Relaxed structures from a DFT study of Al on Ta's site at the coherent twin boundary on (112) in Ta (Im-3m)

They can include metastable forms and reference structures, such as a clean host or a free molecule. Learned potentials proposed many of the starting structures, and made any amorphous part.

A guest at one site (AlTa155), relaxed in r2SCAN with the slip held:
156
Lattice="0 -9.348 0 8.5867 4.674 0 0 0 35.1495" pbc="T T T"
Ta 0.5 -7.011 0.657
Ta 3.36 -7.011 0.664
Ta 0.503 -2.337 0.654
Ta 3.363 -2.337 0.657
Ta 6.22 -2.337 0.66
Ta 6.225 2.337 0.66
Ta 2.411 -4.677 2.01
Ta 5.275 -4.678 2.015
Ta 8.138 -4.676 2.003
Ta 2.411 0.003 2.01
Ta 5.275 0.004 2.015
Ta 8.138 0.002 2.003
Ta 7.171 -2.337 3.343
Ta 1.449 -7.011 3.366
Ta 1.456 -2.337 3.356
Ta 4.314 -2.337 3.363
Ta 4.321 2.337 3.356
Ta 7.178 2.337 3.358
Ta 0.486 -4.667 4.701
Ta 3.347 -4.684 4.725
Ta 6.213 -4.678 4.715
Ta 0.486 -0.007 4.701
Ta 3.347 0.01 4.725
Ta 6.213 0.004 4.715
Ta 2.4 -2.337 6.036
Ta 8.092 -2.337 6.015
Ta 2.376 -7.011 6.087
Ta 5.253 -2.337 6.062
Ta 5.222 2.337 6.074
Ta 8.108 2.337 6.065
Ta 1.435 -4.653 7.35
Ta 4.286 -4.675 7.391
Ta 7.154 -4.681 7.365
Ta 1.435 -0.021 7.35
Ta 4.286 0.001 7.391
Ta 7.154 0.007 7.365
Al 0.548 -7.011 8.696
Ta 3.422 -7.011 8.808
Ta 0.57 -2.337 8.766
Ta 3.415 -2.337 8.762
Ta 6.293 -2.337 8.768
Ta 6.313 2.337 8.775
Ta 2.029 -4.702 10.105
Ta 4.885 -4.67 10.126
Ta 7.742 -4.639 10.096
Ta 2.029 0.028 10.105
Ta 4.885 -0.004 10.126
Ta 7.742 -0.035 10.096
Ta 0.044 -7.011 11.491
Ta 0.011 -2.337 11.509
Ta 2.87 -2.337 11.516
Ta 5.745 -2.337 11.511
Ta 5.751 2.337 11.523
Ta 2.922 -7.011 11.564
Ta 0.968 -4.688 12.812
Ta 3.834 -4.661 12.831
Ta 6.708 -4.664 12.819
Ta 0.968 0.014 12.812
Ta 3.834 -0.013 12.831
Ta 6.708 -0.01 12.819
Ta 1.932 -7.011 14.186
Ta 1.928 -2.337 14.168
Ta 4.792 -2.337 14.182
Ta 7.661 -2.337 14.189
Ta 4.802 2.337 14.186
Ta 7.659 2.337 14.174
Ta 0.027 -4.676 15.521
Ta 2.888 -4.67 15.53
Ta 5.753 -4.67 15.526
Ta 0.027 0.002 15.521
Ta 2.888 -0.004 15.53
Ta 5.753 -0.004 15.526
Ta 0.979 -7.011 16.874
Ta 3.841 -7.011 16.877
Ta 0.97 -2.337 16.872
Ta 3.833 -2.337 16.879
Ta 6.698 -2.337 16.881
Ta 6.697 2.337 16.869
Ta 1.922 -4.672 18.228
Ta 4.785 -4.672 18.23
Ta 7.646 -4.675 18.227
Ta 1.922 -0.002 18.228
Ta 4.785 -0.002 18.23
Ta 7.646 0.001 18.227
Ta 0.009 -7.011 19.577
Ta 2.87 -7.011 19.576
Ta 0.004 -2.337 19.576
Ta 2.868 -2.337 19.579
Ta 5.733 -2.337 19.579
Ta 5.73 2.337 19.578
Ta 0.959 -4.673 20.926
Ta 3.821 -4.674 20.928
Ta 6.684 -4.674 20.926
Ta 0.959 -0.001 20.926
Ta 3.821 0 20.928
Ta 6.684 0 20.926
Ta 1.918 -7.011 22.275
Ta 1.918 -2.337 22.278
Ta 4.782 -2.337 22.278
Ta 7.644 -2.337 22.277
Ta 4.779 2.337 22.279
Ta 7.641 2.337 22.278
Ta 0.022 -4.673 23.632
Ta 2.884 -4.675 23.632
Ta 5.746 -4.675 23.633
Ta 0.022 0 23.632
Ta 2.884 0.001 23.632
Ta 5.746 0.001 23.633
Ta 0.975 -7.011 24.938
Ta 3.836 -7.011 24.94
Ta 0.975 -2.337 24.938
Ta 3.837 -2.337 24.939
Ta 6.699 -2.337 24.939
Ta 6.699 2.337 24.94
Ta 1.833 -4.674 26.343
Ta 4.695 -4.674 26.344
Ta 7.558 -4.674 26.343
Ta 1.833 0 26.343
Ta 4.695 0 26.344
Ta 7.558 0 26.343
Ta 0.408 -7.011 27.691
Ta 3.271 -7.011 27.692
Ta 0.41 -2.337 27.691
Ta 3.273 -2.337 27.693
Ta 6.134 -2.337 27.693
Ta 6.133 2.337 27.693
Ta 2.419 -4.673 29.093
Ta 5.281 -4.674 29.095
Ta 8.144 -4.674 29.093
Ta 2.419 -0.001 29.093
Ta 5.281 0 29.095
Ta 8.144 0 29.093
Ta 1.47 -7.011 30.401
Ta 1.47 -2.337 30.402
Ta 4.332 -2.337 30.404
Ta 7.195 -2.337 30.403
Ta 4.333 2.337 30.402
Ta 7.194 2.337 30.401
Ta 0.505 -4.674 31.755
Ta 3.367 -4.674 31.759
Ta 6.23 -4.674 31.757
Ta 0.505 0 31.755
Ta 3.367 0 31.759
Ta 6.23 0 31.757
Ta 2.409 -7.011 33.108
Ta 2.408 -2.337 33.107
Ta 5.27 -2.337 33.111
Ta 8.133 -2.337 33.106
Ta 5.271 2.337 33.107
Ta 8.132 2.337 33.104
Ta 1.453 -4.675 34.455
Ta 4.314 -4.676 34.46
Ta 7.177 -4.675 34.454
Ta 1.453 0.001 34.455
Ta 4.314 0.002 34.46
Ta 7.177 0.001 34.454

A guest at one site (AlTa155), relaxed in r2SCAN with the slip held:
156
Lattice="0 -9.348 0 8.5867 4.674 0 0 0 35.1495" pbc="T T T"
Ta 0.487 -7.007 0.651
Ta 3.348 -7.012 0.658
Ta 0.487 -2.341 0.651
Ta 3.348 -2.336 0.658
Ta 6.211 -2.333 0.666
Ta 6.211 2.333 0.666
Ta 2.406 -4.674 1.998
Ta 5.262 -4.674 2.01
Ta 8.118 -4.674 1.984
Ta 2.402 0 2.018
Ta 5.277 0 2.003
Ta 8.13 0 2.02
Ta 1.454 -6.999 3.345
Ta 1.454 -2.349 3.345
Ta 4.316 -2.33 3.372
Ta 7.183 -2.341 3.372
Ta 4.316 2.33 3.372
Ta 7.183 2.341 3.372
Ta 0.489 0 4.627
Ta 0.509 -4.674 4.716
Ta 3.388 -4.674 4.689
Ta 6.245 -4.674 4.72
Ta 3.343 0 4.721
Ta 6.197 0 4.714
Ta 2.429 -6.974 6.031
Ta 2.429 -2.374 6.031
Ta 5.282 -2.352 6.074
Ta 8.15 -2.348 6.056
Ta 8.15 2.348 6.056
Ta 5.282 2.352 6.074
Al 1.497 0 7.253
Ta 1.461 -4.674 7.363
Ta 4.315 -4.674 7.372
Ta 7.232 -4.674 7.408
Ta 4.352 0 7.355
Ta 7.207 0 7.365
Ta 0.593 -7.026 8.751
Ta 3.448 -7.016 8.767
Ta 0.593 -2.322 8.751
Ta 3.448 -2.332 8.767
Ta 6.317 -2.338 8.775
Ta 6.317 2.338 8.775
Ta 1.995 -4.674 10.105
Ta 4.838 -4.674 10.144
Ta 1.947 0 10.085
Ta 4.864 0 10.094
Ta 7.74 0 10.109
Ta 7.641 -4.674 10.19
Ta 2.838 -7.036 11.5
Ta 2.838 -2.312 11.5
Ta 5.704 -2.338 11.519
Ta 8.575 -2.338 11.5
Ta 5.704 2.338 11.519
Ta 8.575 2.338 11.5
Ta 0.94 -4.674 12.82
Ta 3.793 -4.674 12.83
Ta 0.952 0 12.812
Ta 3.821 0 12.806
Ta 6.676 0 12.828
Ta 6.654 -4.674 12.855
Ta 1.922 -7.013 14.17
Ta 1.922 -2.335 14.17
Ta 4.78 -2.332 14.182
Ta 7.646 -2.333 14.18
Ta 4.78 2.332 14.182
Ta 7.646 2.333 14.18
Ta 0.018 -4.674 15.529
Ta 2.882 -4.674 15.527
Ta 5.746 -4.674 15.531
Ta 0.026 0 15.523
Ta 2.888 0 15.522
Ta 5.745 0 15.534
Ta 0.983 -7.012 16.876
Ta 3.844 -7.012 16.879
Ta 0.983 -2.336 16.876
Ta 3.844 -2.336 16.879
Ta 6.708 -2.338 16.883
Ta 6.708 2.338 16.883
Ta 1.936 -4.674 18.224
Ta 4.8 -4.674 18.229
Ta 7.662 -4.674 18.233
Ta 1.935 0 18.226
Ta 4.797 0 18.232
Ta 7.659 0 18.233
Ta 0.027 -7.011 19.579
Ta 2.889 -7.011 19.577
Ta 0.027 -2.337 19.579
Ta 2.889 -2.337 19.577
Ta 5.752 -2.337 19.581
Ta 5.752 2.337 19.581
Ta 0.983 -4.674 20.928
Ta 3.845 -4.674 20.928
Ta 6.707 -4.674 20.93
Ta 0.982 0 20.929
Ta 3.845 0 20.93
Ta 6.708 0 20.931
Ta 1.942 -7.011 22.278
Ta 1.942 -2.337 22.278
Ta 4.804 -2.337 22.28
Ta 7.666 -2.337 22.281
Ta 4.804 2.337 22.28
Ta 7.666 2.337 22.281
Ta 0.044 -4.674 23.634
Ta 2.906 -4.674 23.633
Ta 5.768 -4.674 23.635
Ta 0.045 0 23.634
Ta 2.907 0 23.632
Ta 5.769 0 23.636
Ta 0.995 -7.011 24.942
Ta 3.857 -7.011 24.942
Ta 0.995 -2.337 24.942
Ta 3.857 -2.337 24.942
Ta 6.718 -2.338 24.944
Ta 6.718 2.338 24.944
Ta 1.844 -4.674 26.344
Ta 4.707 -4.674 26.344
Ta 7.57 -4.674 26.345
Ta 1.843 0 26.341
Ta 4.706 0 26.345
Ta 7.567 0 26.345
Ta 0.398 -7.011 27.692
Ta 3.261 -7.011 27.691
Ta 0.398 -2.337 27.692
Ta 3.261 -2.337 27.691
Ta 6.122 -2.337 27.693
Ta 6.122 2.337 27.693
Ta 2.401 -4.674 29.097
Ta 5.264 -4.674 29.099
Ta 8.124 -4.674 29.1
Ta 2.401 0 29.094
Ta 5.263 0 29.098
Ta 8.126 0 29.097
Ta 1.448 -7.011 30.402
Ta 1.448 -2.337 30.402
Ta 4.311 -2.336 30.405
Ta 7.172 -2.337 30.406
Ta 4.311 2.336 30.405
Ta 7.172 2.337 30.406
Ta 0.481 -4.674 31.757
Ta 3.345 -4.674 31.756
Ta 6.207 -4.674 31.761
Ta 0.484 0 31.756
Ta 3.345 0 31.759
Ta 6.205 0 31.758
Ta 2.385 -7.011 33.104
Ta 2.385 -2.337 33.104
Ta 5.246 -2.336 33.11
Ta 8.11 -2.338 33.107
Ta 5.246 2.336 33.11
Ta 8.11 2.338 33.107
Ta 1.434 -4.674 34.452
Ta 4.294 -4.674 34.456
Ta 7.154 -4.674 34.466
Ta 1.435 0 34.457
Ta 4.295 0 34.466
Ta 7.156 0 34.462

A guest at one site (AlTa155), relaxed in r2SCAN with the slip held:
156
Lattice="0 -9.348 0 8.5867 4.674 0 0 0 35.1495" pbc="T T T"
Ta 0.492 -7.011 0.649
Ta 6.222 2.337 0.643
Ta 3.353 -7.011 0.669
Ta 0.495 -2.337 0.664
Ta 3.357 -2.337 0.658
Ta 6.215 -2.337 0.667
Ta 2.402 -4.669 2.011
Ta 5.263 -4.682 2.02
Ta 8.134 -4.668 2.011
Ta 2.402 -0.005 2.011
Ta 5.263 0.008 2.02
Ta 8.134 -0.006 2.011
Ta 1.451 -7.011 3.342
Ta 4.319 -2.337 3.34
Ta 7.146 2.337 3.343
Ta 1.443 -2.337 3.366
Ta 7.182 -2.337 3.364
Ta 4.302 2.337 3.365
Ta 0.492 -4.678 4.698
Ta 3.366 -4.658 4.698
Ta 6.225 -4.667 4.708
Ta 0.492 0.004 4.698
Ta 3.366 -0.016 4.698
Ta 6.225 -0.007 4.708
Al 2.418 -7.011 6.078
Ta 2.388 -2.337 6.053
Ta 5.232 -2.337 6.053
Ta 8.11 -2.337 6.061
Ta 5.278 2.337 6.055
Ta 8.135 2.337 6.055
Ta 1.425 -4.651 7.352
Ta 4.281 -4.7 7.365
Ta 7.155 -4.676 7.36
Ta 1.425 -0.023 7.352
Ta 4.281 0.026 7.365
Ta 7.155 0.002 7.36
Ta 0.601 -7.011 8.752
Ta 3.471 -7.011 8.795
Ta 0.583 -2.337 8.787
Ta 3.458 -2.337 8.753
Ta 6.345 -2.337 8.77
Ta 6.31 2.337 8.764
Ta 2.019 -4.675 10.107
Ta 4.885 -4.671 10.102
Ta 7.749 -4.675 10.11
Ta 2.019 0.001 10.107
Ta 4.885 -0.003 10.102
Ta 7.749 0.002 10.11
Ta 0.017 -7.011 11.507
Ta 2.88 -7.011 11.523
Ta 0.01 -2.337 11.525
Ta 2.872 -2.337 11.506
Ta 5.74 -2.337 11.511
Ta 5.733 2.337 11.516
Ta 0.965 -4.674 12.821
Ta 3.829 -4.672 12.82
Ta 6.69 -4.671 12.824
Ta 0.965 0 12.821
Ta 3.829 -0.002 12.82
Ta 6.69 -0.003 12.824
Ta 1.932 -7.011 14.175
Ta 1.932 -2.337 14.177
Ta 4.793 -2.337 14.176
Ta 7.656 -2.337 14.177
Ta 4.791 2.337 14.177
Ta 7.652 2.337 14.177
Ta 0.023 -4.674 15.529
Ta 2.885 -4.673 15.528
Ta 5.747 -4.673 15.528
Ta 0.023 0 15.529
Ta 2.885 -0.001 15.528
Ta 5.747 -0.001 15.528
Ta 0.977 -7.011 16.876
Ta 3.837 -7.011 16.878
Ta 0.978 -2.337 16.878
Ta 3.838 -2.337 16.876
Ta 6.702 -2.337 16.878
Ta 6.7 2.337 16.878
Ta 1.925 -4.674 18.227
Ta 4.788 -4.674 18.227
Ta 7.65 -4.674 18.228
Ta 1.925 0 18.227
Ta 4.788 0 18.227
Ta 7.65 0 18.228
Ta 0.01 -7.011 19.577
Ta 2.872 -7.011 19.578
Ta 0.011 -2.337 19.578
Ta 2.873 -2.337 19.579
Ta 5.735 -2.337 19.579
Ta 5.735 2.337 19.578
Ta 0.965 -4.674 20.928
Ta 3.827 -4.674 20.928
Ta 6.69 -4.674 20.928
Ta 0.965 0 20.928
Ta 3.827 0 20.928
Ta 6.69 0 20.928
Ta 1.924 -7.011 22.278
Ta 1.924 -2.337 22.278
Ta 4.786 -2.337 22.278
Ta 7.649 -2.337 22.278
Ta 4.786 2.337 22.279
Ta 7.648 2.337 22.278
Ta 0.027 -4.674 23.633
Ta 2.889 -4.674 23.633
Ta 5.752 -4.674 23.633
Ta 0.027 0 23.633
Ta 2.889 0 23.633
Ta 5.752 0 23.633
Ta 0.978 -7.011 24.94
Ta 3.84 -7.011 24.941
Ta 0.979 -2.337 24.94
Ta 3.841 -2.337 24.941
Ta 6.702 -2.337 24.941
Ta 6.704 2.337 24.941
Ta 1.834 -4.674 26.343
Ta 4.697 -4.674 26.345
Ta 7.559 -4.674 26.344
Ta 1.834 0 26.343
Ta 4.697 0 26.345
Ta 7.559 0 26.344
Ta 0.405 -7.011 27.693
Ta 3.269 -7.011 27.693
Ta 0.407 -2.337 27.692
Ta 3.268 -2.337 27.693
Ta 6.13 -2.337 27.693
Ta 6.131 2.337 27.693
Ta 2.414 -4.674 29.096
Ta 5.276 -4.675 29.097
Ta 8.138 -4.674 29.096
Ta 2.414 0 29.096
Ta 5.276 0.001 29.097
Ta 8.138 0 29.096
Ta 1.464 -7.011 30.402
Ta 1.463 -2.337 30.404
Ta 4.326 -2.337 30.404
Ta 7.188 -2.337 30.404
Ta 4.326 2.337 30.405
Ta 7.188 2.337 30.403
Ta 0.498 -4.674 31.756
Ta 3.36 -4.674 31.757
Ta 6.222 -4.674 31.757
Ta 0.498 0 31.756
Ta 3.36 0 31.757
Ta 6.222 0 31.757
Ta 2.401 -7.011 33.113
Ta 2.404 -2.337 33.109
Ta 5.262 -2.337 33.107
Ta 8.122 -2.337 33.111
Ta 5.262 2.337 33.109
Ta 8.125 2.337 33.111
Ta 1.444 -4.673 34.459
Ta 4.305 -4.675 34.459
Ta 7.171 -4.675 34.462
Ta 1.444 -0.001 34.459
Ta 4.305 0.001 34.459
Ta 7.171 0.001 34.462

A guest at one site (AlTa155), relaxed in r2SCAN with the slip held:
156
Lattice="0 -9.348 0 8.5867 4.674 0 0 0 35.1495" pbc="T T T"
Ta 3.369 -6.993 0.649
Ta 3.369 -2.355 0.649
Ta 0.497 -7.018 0.658
Ta 0.497 -2.33 0.658
Ta 6.227 -2.346 0.664
Ta 6.227 2.346 0.664
Ta 2.407 -4.674 2.004
Ta 5.249 -4.674 2.005
Ta 8.111 -4.674 2.007
Al 2.412 0 2.002
Ta 5.297 0 1.999
Ta 8.156 0 2.006
Ta 7.172 -2.331 3.347
Ta 7.172 2.331 3.347
Ta 1.439 -6.993 3.358
Ta 1.439 -2.355 3.358
Ta 4.311 -2.327 3.351
Ta 4.311 2.327 3.351
Ta 0.487 -4.674 4.715
Ta 3.361 -4.674 4.69
Ta 6.244 -4.674 4.709
Ta 0.506 0 4.692
Ta 3.363 0 4.722
Ta 6.216 0 4.693
Ta 2.398 -7.008 6.048
Ta 2.398 -2.339 6.048
Ta 5.254 -2.335 6.043
Ta 8.122 -2.343 6.043
Ta 5.254 2.335 6.043
Ta 8.122 2.343 6.043
Ta 1.448 0 7.346
Ta 1.441 -4.674 7.364
Ta 4.302 -4.674 7.351
Ta 7.157 -4.674 7.37
Ta 4.306 0 7.371
Ta 7.169 0 7.354
Ta 0.584 -7.011 8.761
Ta 3.445 -7.012 8.762
Ta 0.584 -2.337 8.761
Ta 3.445 -2.336 8.762
Ta 6.307 -2.339 8.758
Ta 6.307 2.339 8.758
Ta 2.016 -4.674 10.114
Ta 4.879 -4.674 10.106
Ta 7.74 -4.674 10.111
Ta 2.013 0 10.103
Ta 4.881 0 10.115
Ta 7.741 0 10.108
Ta 0.009 -7.01 11.514
Ta 2.872 -7.013 11.515
Ta 0.009 -2.338 11.514
Ta 2.872 -2.335 11.515
Ta 5.734 -2.34 11.516
Ta 5.734 2.34 11.516
Ta 0.961 -4.674 12.823
Ta 3.823 -4.674 12.822
Ta 6.686 -4.674 12.824
Ta 0.962 0 12.82
Ta 3.824 0 12.824
Ta 6.686 0 12.82
Ta 1.927 -7.011 14.177
Ta 1.927 -2.337 14.177
Ta 4.789 -2.337 14.177
Ta 7.651 -2.337 14.176
Ta 4.789 2.337 14.177
Ta 7.651 2.337 14.176
Ta 0.023 -4.674 15.528
Ta 2.885 -4.674 15.528
Ta 5.748 -4.674 15.528
Ta 0.023 0 15.527
Ta 2.885 0 15.528
Ta 5.748 0 15.528
Ta 0.978 -7.012 16.877
Ta 3.84 -7.011 16.878
Ta 0.978 -2.336 16.877
Ta 3.84 -2.337 16.878
Ta 6.702 -2.337 16.878
Ta 6.702 2.337 16.878
Ta 1.927 -4.674 18.229
Ta 4.788 -4.674 18.229
Ta 7.651 -4.674 18.229
Ta 1.927 0 18.229
Ta 4.789 0 18.229
Ta 7.651 0 18.228
Ta 0.014 -7.011 19.58
Ta 2.876 -7.012 19.58
Ta 0.014 -2.337 19.58
Ta 2.876 -2.336 19.58
Ta 5.738 -2.337 19.58
Ta 5.738 2.337 19.58
Ta 0.969 -4.674 20.929
Ta 3.831 -4.674 20.929
Ta 6.693 -4.674 20.93
Ta 0.969 0 20.93
Ta 3.831 0 20.93
Ta 6.693 0 20.929
Ta 1.927 -7.011 22.281
Ta 1.927 -2.337 22.281
Ta 4.789 -2.337 22.28
Ta 7.651 -2.337 22.28
Ta 4.789 2.337 22.28
Ta 7.651 2.337 22.28
Ta 0.03 -4.674 23.635
Ta 2.892 -4.674 23.636
Ta 5.754 -4.674 23.635
Ta 0.029 0 23.636
Ta 2.892 0 23.635
Ta 5.755 0 23.634
Ta 0.981 -7.012 24.944
Ta 3.843 -7.011 24.943
Ta 0.981 -2.336 24.944
Ta 3.843 -2.337 24.943
Ta 6.705 -2.337 24.942
Ta 6.705 2.337 24.942
Ta 1.834 -4.674 26.347
Ta 4.696 -4.674 26.346
Ta 7.56 -4.674 26.349
Ta 1.837 0 26.346
Ta 4.698 0 26.347
Ta 7.559 0 26.345
Ta 0.406 -7.011 27.695
Ta 3.267 -7.011 27.695
Ta 0.406 -2.337 27.695
Ta 3.267 -2.337 27.695
Ta 6.13 -2.337 27.694
Ta 6.13 2.337 27.694
Ta 2.414 -4.674 29.099
Ta 5.275 -4.674 29.096
Ta 8.135 -4.674 29.103
Ta 2.412 0 29.102
Ta 5.274 0 29.1
Ta 8.137 0 29.101
Ta 1.461 -7.01 30.408
Ta 1.461 -2.338 30.408
Ta 4.323 -2.336 30.407
Ta 7.188 -2.336 30.409
Ta 4.323 2.336 30.407
Ta 7.188 2.336 30.409
Ta 6.226 0 31.747
Ta 0.496 -4.674 31.767
Ta 3.358 -4.674 31.761
Ta 6.216 -4.674 31.765
Ta 0.492 0 31.751
Ta 3.355 0 31.771
Ta 2.396 -7.005 33.114
Ta 2.396 -2.343 33.114
Ta 5.258 -2.33 33.122
Ta 8.127 -2.341 33.117
Ta 5.258 2.33 33.122
Ta 8.127 2.341 33.117
Ta 4.315 -4.674 34.443
Ta 1.44 0 34.437
Ta 1.44 -4.674 34.47
Ta 7.175 -4.674 34.462
Ta 4.299 0 34.468
Ta 7.138 0 34.45

A guest at one site (AlTa155), relaxed in r2SCAN with the slip held:
156
Lattice="0 -9.348 0 8.5867 4.674 0 0 0 35.1495" pbc="T T T"
Al 0.495 -7.011 0.655
Ta 3.381 -7.011 0.654
Ta 0.495 -2.337 0.655
Ta 3.337 -2.337 0.653
Ta 6.196 -2.337 0.655
Ta 6.241 2.337 0.656
Ta 2.406 -4.679 1.997
Ta 5.264 -4.682 1.996
Ta 8.122 -4.693 2.013
Ta 2.406 0.005 1.997
Ta 5.264 0.008 1.996
Ta 8.122 0.019 2.013
Ta 1.46 -2.337 3.339
Ta 7.19 -2.337 3.336
Ta 4.315 2.337 3.348
Ta 1.46 -7.011 3.368
Ta 4.345 -2.337 3.358
Ta 7.172 2.337 3.367
Ta 0.503 -4.67 4.696
Ta 3.359 -4.676 4.69
Ta 6.227 -4.667 4.687
Ta 0.503 -0.004 4.696
Ta 3.359 0.002 4.69
Ta 6.227 -0.007 4.687
Ta 2.394 -2.337 6.046
Ta 8.122 -2.337 6.041
Ta 5.262 2.337 6.047
Ta 2.401 -7.011 6.061
Ta 5.251 -2.337 6.063
Ta 8.121 2.337 6.054
Ta 1.445 -4.673 7.36
Ta 4.306 -4.672 7.356
Ta 7.171 -4.672 7.358
Ta 1.445 -0.001 7.36
Ta 4.306 -0.002 7.356
Ta 7.171 -0.002 7.358
Ta 0.588 -7.011 8.758
Ta 3.453 -7.011 8.76
Ta 0.586 -2.337 8.762
Ta 3.449 -2.337 8.759
Ta 6.312 -2.337 8.76
Ta 6.313 2.337 8.765
Ta 2.017 -4.674 10.114
Ta 4.88 -4.673 10.111
Ta 7.742 -4.673 10.111
Ta 2.017 0 10.114
Ta 4.88 -0.001 10.111
Ta 7.742 -0.001 10.111
Ta 0.012 -7.011 11.514
Ta 2.873 -7.011 11.516
Ta 0.01 -2.337 11.514
Ta 2.872 -2.337 11.515
Ta 5.735 -2.337 11.515
Ta 5.734 2.337 11.514
Ta 0.961 -4.675 12.823
Ta 3.823 -4.673 12.822
Ta 6.685 -4.674 12.823
Ta 0.961 0.001 12.823
Ta 3.823 -0.001 12.822
Ta 6.685 0 12.823
Ta 1.926 -7.011 14.178
Ta 1.927 -2.337 14.178
Ta 4.788 -2.337 14.178
Ta 7.651 -2.337 14.177
Ta 4.789 2.337 14.177
Ta 7.651 2.337 14.177
Ta 0.022 -4.674 15.528
Ta 2.885 -4.674 15.529
Ta 5.746 -4.674 15.528
Ta 0.022 0 15.528
Ta 2.885 0 15.529
Ta 5.746 0 15.528
Ta 0.978 -7.011 16.878
Ta 3.84 -7.011 16.878
Ta 0.977 -2.337 16.879
Ta 3.84 -2.337 16.879
Ta 6.702 -2.337 16.878
Ta 6.702 2.337 16.878
Ta 1.926 -4.674 18.23
Ta 4.789 -4.674 18.229
Ta 7.651 -4.674 18.229
Ta 1.926 0 18.23
Ta 4.789 0 18.229
Ta 7.651 0 18.229
Ta 0.013 -7.011 19.581
Ta 2.876 -7.011 19.58
Ta 0.014 -2.337 19.58
Ta 2.876 -2.337 19.581
Ta 5.738 -2.337 19.58
Ta 5.737 2.337 19.58
Ta 0.968 -4.674 20.93
Ta 3.831 -4.674 20.931
Ta 6.693 -4.674 20.93
Ta 0.968 0 20.93
Ta 3.831 0 20.931
Ta 6.693 0 20.93
Ta 1.926 -7.011 22.281
Ta 1.926 -2.337 22.281
Ta 4.789 -2.337 22.282
Ta 7.651 -2.337 22.281
Ta 4.789 2.337 22.28
Ta 7.651 2.337 22.281
Ta 0.03 -4.675 23.636
Ta 2.892 -4.674 23.636
Ta 5.754 -4.675 23.636
Ta 0.03 0.001 23.636
Ta 2.892 0 23.636
Ta 5.754 0.001 23.636
Ta 0.979 -7.011 24.945
Ta 3.842 -7.011 24.943
Ta 0.981 -2.337 24.944
Ta 3.843 -2.337 24.945
Ta 6.705 -2.337 24.943
Ta 6.705 2.337 24.944
Ta 1.836 -4.674 26.347
Ta 4.697 -4.675 26.348
Ta 7.56 -4.674 26.345
Ta 1.836 0.001 26.347
Ta 4.697 0.001 26.348
Ta 7.56 0 26.345
Ta 0.403 -7.011 27.7
Ta 3.266 -7.011 27.698
Ta 0.405 -2.337 27.696
Ta 3.264 -2.337 27.694
Ta 6.125 -2.337 27.699
Ta 6.129 2.337 27.7
Ta 2.407 -4.676 29.101
Ta 5.272 -4.676 29.103
Ta 8.132 -4.675 29.099
Ta 2.407 0.002 29.101
Ta 5.272 0.002 29.103
Ta 8.132 0.001 29.099
Ta 1.455 -7.011 30.418
Ta 1.457 -2.337 30.404
Ta 4.316 -2.337 30.412
Ta 7.177 -2.337 30.398
Ta 4.327 2.337 30.396
Ta 7.184 2.337 30.413
Ta 0.488 -4.67 31.763
Ta 3.351 -4.681 31.772
Ta 6.219 -4.672 31.769
Ta 0.488 -0.004 31.763
Ta 3.351 0.007 31.772
Ta 6.219 -0.002 31.769
Ta 2.388 -7.011 33.122
Ta 2.406 -2.337 33.091
Ta 5.263 -2.337 33.111
Ta 8.118 -2.337 33.091
Ta 5.232 2.337 33.101
Ta 8.117 2.337 33.119
Ta 1.456 -4.655 34.446
Ta 1.456 -0.019 34.446
Ta 4.313 -4.666 34.463
Ta 7.172 -4.669 34.462
Ta 4.313 -0.008 34.463
Ta 7.172 -0.005 34.462
